Relaxed structures: R-3m Pt3Te4(0001) on Fm-3m Pt(111)

4 cells of Pt3Te4(0001) on 9 of Pt(111), with [2-1-10] along [10-1]; the film is strained by +4.4% and +4.4% in the plane and −5.6% along its normal. The learned potential PET-MAD placed the film on the substrate, for up to three pairs of terminations. DFT then relaxed up to 6 Å on each side of the interface, with the rest of the substrate held and the rest of the film rigid, and the same atoms of each slab alone.

The interface (66 Pt and 16 Te atoms), relaxed in r2SCAN+rVV10:
82
Lattice="8.3482 0 0 -4.1741 7.2298 0 0 0 35.84" pbc="T T F"
Pt 1.393 0.808 6.639
Pt 4.176 0.808 6.639
Pt 6.959 0.808 6.639
Pt 0.002 3.218 6.639
Pt 2.785 3.218 6.639
Pt 5.567 3.218 6.639
Pt -1.39 5.628 6.639
Pt 1.393 5.628 6.639
Pt 4.176 5.628 6.639
Pt 0.001 1.607 8.931
Pt 2.784 1.607 8.931
Pt 5.566 1.607 8.931
Pt -1.391 4.017 8.931
Pt 1.392 4.017 8.931
Pt 4.175 4.017 8.931
Pt -2.782 6.427 8.931
Pt 0.001 6.427 8.931
Pt 2.784 6.427 8.931
Pt 0 0 11.182
Pt 2.783 0 11.182
Pt 5.566 0 11.182
Pt -1.391 2.41 11.182
Pt 1.391 2.41 11.182
Pt 4.174 2.41 11.182
Pt -2.783 4.82 11.182
Pt 0 4.82 11.182
Pt 2.783 4.82 11.182
Pt 1.354 0.835 13.418
Pt 6.901 0.837 13.413
Pt -0.046 3.243 13.42
Pt 2.74 3.239 13.449
Pt 1.343 5.65 13.42
Pt 4.128 5.641 13.418
Pt -1.438 5.651 13.42
Pt 4.123 0.839 13.452
Pt 5.51 3.241 13.452
Pt -0.052 1.643 15.651
Pt 2.73 1.637 15.733
Pt 5.52 1.636 15.728
Pt 1.343 4.048 15.687
Pt -1.444 4.05 15.682
Pt 4.124 4.052 15.733
Pt -2.829 6.457 15.658
Pt -0.053 6.46 15.682
Pt 2.728 6.458 15.652
Pt 8.312 0.026 17.923
Pt 2.743 0.025 18.017
Pt 5.542 0.024 18.013
Pt 1.361 2.421 18.023
Pt 4.148 2.429 18.043
Pt 6.928 2.425 18.012
Pt -0.026 4.84 17.957
Pt 2.762 4.848 18.022
Pt 5.528 4.848 18.017
Te -0.028 2.447 20.287
Te -2.091 6.03 20.279
Te 2.043 6.035 20.287
Te 4.158 2.422 20.553
Pt -0.031 4.84 21.44
Pt 2.028 1.212 21.513
Pt 6.267 1.204 21.52
Pt 4.141 4.871 21.513
Pt 4.152 0.007 22.877
Pt 8.339 0.008 22.878
Pt 2.057 3.635 22.882
Pt 6.247 3.634 22.877
Te -0.037 2.437 23.977
Te -2.114 6.043 23.989
Te 2.047 6.048 23.977
Te 4.139 2.433 24.083
Te 2.122 1.187 26.605
Te 6.296 1.187 26.605
Te 0.035 4.802 26.605
Te 4.209 4.802 26.605
Pt -2.05 3.596 27.903
Pt 2.124 3.596 27.903
Pt -4.137 7.211 27.903
Pt 0.037 7.211 27.903
Te 0.037 2.392 29.206
Te 4.211 2.392 29.206
Te -2.05 6.007 29.206
Te 2.124 6.007 29.206

The strained slab of R-3m Pt3Te4(0001) alone (12 Pt and 16 Te atoms), relaxed in r2SCAN+rVV10:
28
Lattice="8.3482 0 0 -4.1741 7.2298 0 0 0 22.4" pbc="T T F"
Te -0.021 2.425 6.794
Te 4.153 2.425 6.794
Te -2.108 6.039 6.794
Te 2.066 6.04 6.794
Pt 2.076 1.214 7.904
Pt 6.25 1.214 7.904
Pt -0.011 4.829 7.905
Pt 4.163 4.829 7.904
Pt 4.148 0.018 9.294
Pt 8.322 0.018 9.294
Pt 2.061 3.633 9.294
Pt 6.235 3.633 9.294
Te -0.034 2.433 10.443
Te 4.14 2.433 10.443
Te -2.121 6.047 10.442
Te 2.053 6.047 10.443
Te 2.094 1.204 13.021
Te 6.268 1.204 13.021
Te 0.007 4.819 13.021
Te 4.181 4.819 13.021
Pt -2.077 3.613 14.319
Pt 2.097 3.613 14.319
Pt -4.164 7.228 14.319
Pt 0.01 7.228 14.319
Te 0.009 2.409 15.623
Te 4.184 2.409 15.623
Te -2.078 6.024 15.623
Te 2.096 6.024 15.623

The interface (66 Pt and 16 Te atoms), relaxed in r2SCAN+rVV10:
82
Lattice="8.3482 0 0 -4.1741 7.2298 0 0 0 35.84" pbc="T T F"
Pt 1.393 0.808 6.667
Pt 4.176 0.808 6.667
Pt 6.959 0.808 6.667
Pt 0.002 3.218 6.667
Pt 2.785 3.218 6.667
Pt 5.567 3.218 6.667
Pt -1.39 5.628 6.667
Pt 1.393 5.628 6.667
Pt 4.176 5.628 6.667
Pt 0.001 1.607 8.958
Pt 2.784 1.607 8.958
Pt 5.566 1.607 8.958
Pt -1.391 4.017 8.958
Pt 1.392 4.017 8.958
Pt 4.175 4.017 8.958
Pt -2.782 6.427 8.958
Pt 0.001 6.427 8.958
Pt 2.784 6.427 8.958
Pt 0 0 11.21
Pt 2.783 0 11.21
Pt 5.566 0 11.21
Pt -1.391 2.41 11.21
Pt 1.391 2.41 11.21
Pt 4.174 2.41 11.21
Pt -2.783 4.82 11.21
Pt 0 4.82 11.21
Pt 2.783 4.82 11.21
Pt 1.346 0.83 13.444
Pt 6.91 0.831 13.441
Pt 4.129 5.65 13.444
Pt 4.127 0.824 13.45
Pt -0.048 3.246 13.475
Pt 2.728 3.245 13.452
Pt 5.524 3.245 13.45
Pt -1.433 5.648 13.475
Pt 1.34 5.649 13.475
Pt -0.047 1.64 15.693
Pt 2.736 1.637 15.692
Pt 5.52 1.635 15.694
Pt 4.126 4.045 15.692
Pt -2.826 6.454 15.697
Pt 2.732 6.454 15.693
Pt -1.441 4.044 15.756
Pt 1.346 4.045 15.758
Pt -0.046 6.459 15.756
Pt 2.759 0.016 18.032
Pt 5.542 0.017 18.039
Pt 8.318 0.021 17.956
Pt 1.363 2.427 18.04
Pt 4.149 2.428 17.999
Pt 6.934 2.427 18.039
Pt 2.757 4.841 18.04
Pt 5.543 4.837 18.032
Pt -0.021 4.835 18.066
Te 2.083 1.217 20.3
Te 6.242 1.22 20.305
Te 4.165 4.824 20.299
Te -0.003 4.826 20.585
Pt 8.34 0.009 21.586
Pt 4.167 0.021 21.737
Pt 2.097 3.613 21.736
Pt 6.243 3.616 21.737
Te -0.002 2.336 22.987
Te 4.172 2.415 22.999
Te -2.157 6.068 22.985
Te 2.153 6.068 22.986
Te 2.129 1.192 25.578
Te 6.303 1.192 25.578
Te 0.042 4.807 25.578
Te 4.216 4.807 25.578
Pt -2.044 3.596 26.707
Pt 2.13 3.596 26.707
Pt -4.131 7.211 26.707
Pt 0.043 7.211 26.707
Pt 0.042 2.391 28.11
Pt 4.216 2.391 28.11
Pt -2.046 6.006 28.11
Pt 2.129 6.006 28.11
Te 2.129 1.185 29.203
Te 6.303 1.185 29.203
Te 0.042 4.8 29.203
Te 4.216 4.8 29.203

The strained slab of R-3m Pt3Te4(0001) alone (12 Pt and 16 Te atoms), relaxed in r2SCAN+rVV10:
28
Lattice="8.3482 0 0 -4.1741 7.2298 0 0 0 22.4" pbc="T T F"
Te 2.071 1.218 6.819
Te 6.245 1.218 6.819
Te -0.016 4.833 6.819
Te 4.158 4.833 6.819
Pt 4.163 0.01 8.114
Pt 8.337 0.01 8.114
Pt 2.076 3.625 8.114
Pt 6.25 3.625 8.114
Te -0.011 2.419 9.414
Te 4.163 2.419 9.414
Te -2.098 6.034 9.414
Te 2.076 6.034 9.414
Te 2.117 1.201 11.995
Te 6.291 1.201 11.995
Te 0.03 4.816 11.995
Te 4.204 4.816 11.995
Pt -2.055 3.605 13.123
Pt 2.119 3.605 13.123
Pt -4.142 7.22 13.123
Pt 0.032 7.22 13.123
Pt 0.03 2.4 14.527
Pt 4.204 2.4 14.527
Pt -2.057 6.015 14.527
Pt 2.117 6.015 14.527
Te 2.117 1.194 15.62
Te 6.291 1.194 15.62
Te 0.03 4.809 15.62
Te 4.204 4.809 15.62
